Relaxed structures from a DFT study of the reaction CH3S* → CH3* + S* at a full inhibitor layer of methanethiol (bound by MeSH → CH3S* + ½ H2; 6.2 per nm²) on bare TiN(100)

They can include metastable forms and reference structures, such as a clean host or a free molecule. Learned potentials proposed many of the starting structures, and made any amorphous part.

A slab (C11H33N80S11Ti80), relaxed in r2SCAN+rVV10 with the first 80 atoms held:
215
Lattice="13.3585 0 0 0 13.3585 0 0 0 27.5" pbc="T T F"
N 0 0 6
N 6.679 0 6
Ti 4.676 0.668 6
Ti 11.355 0.668 6
N 2.672 1.336 6
N 9.351 1.336 6
Ti 0.668 2.004 6
Ti 7.347 2.004 6
N 5.343 2.672 6
N 12.023 2.672 6
Ti 3.34 3.34 6
Ti 10.019 3.34 6
N 1.336 4.008 6
N 8.015 4.008 6
Ti 6.011 4.676 6
Ti 12.691 4.676 6
N 4.008 5.343 6
N 10.687 5.343 6
Ti 2.004 6.011 6
Ti 8.683 6.011 6
N 0 6.679 6
N 6.679 6.679 6
Ti 4.676 7.347 6
Ti 11.355 7.347 6
N 2.672 8.015 6
N 9.351 8.015 6
Ti 0.668 8.683 6
Ti 7.347 8.683 6
N 5.343 9.351 6
N 12.023 9.351 6
Ti 3.34 10.019 6
Ti 10.019 10.019 6
N 1.336 10.687 6
N 8.015 10.687 6
Ti 6.011 11.355 6
Ti 12.691 11.355 6
N 4.008 12.023 6
N 10.687 12.023 6
Ti 2.004 12.691 6
Ti 8.683 12.691 6
Ti 0 0 8.112
Ti 6.679 0 8.112
N 4.676 0.668 8.112
N 11.355 0.668 8.112
Ti 2.672 1.336 8.112
Ti 9.351 1.336 8.112
N 0.668 2.004 8.112
N 7.347 2.004 8.112
Ti 5.343 2.672 8.112
Ti 12.023 2.672 8.112
N 3.34 3.34 8.112
N 10.019 3.34 8.112
Ti 1.336 4.008 8.112
Ti 8.015 4.008 8.112
N 6.011 4.676 8.112
N 12.691 4.676 8.112
Ti 4.008 5.343 8.112
Ti 10.687 5.343 8.112
N 2.004 6.011 8.112
N 8.683 6.011 8.112
Ti 0 6.679 8.112
Ti 6.679 6.679 8.112
N 4.676 7.347 8.112
N 11.355 7.347 8.112
Ti 2.672 8.015 8.112
Ti 9.351 8.015 8.112
N 0.668 8.683 8.112
N 7.347 8.683 8.112
Ti 5.343 9.351 8.112
Ti 12.023 9.351 8.112
N 3.34 10.019 8.112
N 10.019 10.019 8.112
Ti 1.336 10.687 8.112
Ti 8.015 10.687 8.112
N 6.011 11.355 8.112
N 12.691 11.355 8.112
Ti 4.008 12.023 8.112
Ti 10.687 12.023 8.112
N 2.004 12.691 8.112
N 8.683 12.691 8.112
N 6.681 0.017 10.246
Ti 11.347 0.6 10.209
Ti 4.635 0.712 10.216
N 9.353 1.327 10.245
Ti 0.71 1.975 10.225
Ti 7.366 2.051 10.22
N 5.355 2.686 10.249
Ti 3.345 3.34 10.244
Ti 10.005 3.361 10.226
Ti 6.012 4.676 10.214
Ti 12.673 4.675 10.242
Ti 1.988 6.015 10.242
Ti 8.714 5.951 10.229
N 6.681 6.688 10.239
Ti 11.361 7.335 10.216
Ti 4.629 7.384 10.231
N 9.352 8.015 10.241
Ti 7.344 8.713 10.187
Ti 3.341 10.016 10.239
Ti 10.034 10.076 10.227
Ti 12.68 11.344 10.241
Ti 5.991 11.365 10.22
N 10.699 12.011 10.216
Ti 8.722 12.648 10.196
Ti 2.002 12.689 10.244
N 0 13.343 10.244
N 2.672 1.337 10.281
N 12.024 2.65 10.251
N 1.333 3.999 10.271
N 8.017 4.012 10.291
N 10.691 5.336 10.289
N 4.002 5.358 10.262
N 13.35 6.671 10.262
N 2.663 8.017 10.287
Ti 0.684 8.665 10.258
N 12.024 9.345 10.259
N 5.347 9.365 10.258
N 1.336 10.678 10.282
N 8.007 10.691 10.267
N 4.001 12.039 10.261
Ti 6.676 0.014 12.212
N 11.306 0.634 12.25
Ti 12.01 2.661 12.224
Ti 6.68 6.686 12.202
Ti 9.346 8.007 12.205
N 7.383 8.643 12.206
N 8.69 12.662 12.234
N 4.72 0.732 12.258
Ti 9.358 1.251 12.257
N 0.642 1.954 12.271
N 7.4 1.966 12.307
Ti 5.374 2.726 12.345
N 10.047 3.276 12.279
N 3.4 3.361 12.32
N 12.69 4.59 12.324
N 6.007 4.754 12.253
N 1.946 5.994 12.295
N 4.716 7.407 12.313
N 11.302 7.381 12.258
N 0.636 8.638 12.334
N 3.403 10.045 12.283
N 9.974 10.048 12.307
N 12.703 11.339 12.316
N 5.989 11.444 12.286
N 1.964 12.68 12.332
Ti 0 13.314 12.347
Ti 1.367 3.941 12.365
Ti 3.968 5.398 12.362
N 8.67 6.05 12.352
Ti 13.327 6.659 12.36
Ti 5.377 9.403 12.358
Ti 11.999 9.394 12.367
Ti 1.387 10.613 12.387
Ti 8.008 10.696 12.376
Ti 3.996 12.098 12.362
Ti 8.023 3.985 12.641
Ti 2.691 1.341 12.708
Ti 10.704 5.346 12.663
Ti 2.695 8.005 12.705
Ti 10.756 12.02 12.998
H 12.515 2.292 14.488
S 6.323 3.546 14.543
S 6.771 9.683 14.496
S 3.793 0.034 14.579
S 1.708 2.657 14.598
S 9.524 4.327 14.623
S 3.191 6.343 14.579
S 12.089 6.423 14.559
S 2.327 9.612 14.599
H 9.487 9.006 14.686
S 11.6 10.214 14.685
S 9.185 12.786 14.734
S 12.556 13.216 14.682
H 10.872 1.594 14.816
C 11.94 1.526 15.026
H 5.36 7.331 15.03
H 7.378 1.434 15.094
H 8.451 6.448 15.099
H 13.202 4.365 15.199
H 5.936 11.847 15.201
H 3.827 3.616 15.279
H 1.756 12.323 15.333
H 0.38 8.392 15.371
C 10.227 9.311 15.432
C 4.554 6.902 15.628
C 6.867 2.221 15.65
C 12.766 5.215 15.722
C 8.86 5.628 15.694
C 6.127 10.889 15.684
C 2.953 3.209 15.784
C 1.208 8.919 15.842
C 2.607 12.802 15.811
H 10.626 8.428 15.927
H 5.992 1.8 16.146
H 12.108 1.754 16.08
H 9.712 9.954 16.146
H 5.194 10.512 16.104
H 4.933 6.046 16.189
H 8.065 5.209 16.31
H 0.189 5.704 16.305
H 9.663 6.013 16.323
H 4.195 7.671 16.314
H 2.25 0.292 16.394
H 3.251 2.354 16.392
H 7.558 2.629 16.39
H 2.509 3.98 16.415
H 11.972 4.867 16.383
H 0.813 9.735 16.448
C 9.803 12.806 16.445
H 1.775 8.227 16.466
H 6.863 11.026 16.476
H 3.111 12.084 16.459
H 10.71 12.21 16.532
H 10.013 0.472 16.754
H 9.022 12.402 17.09
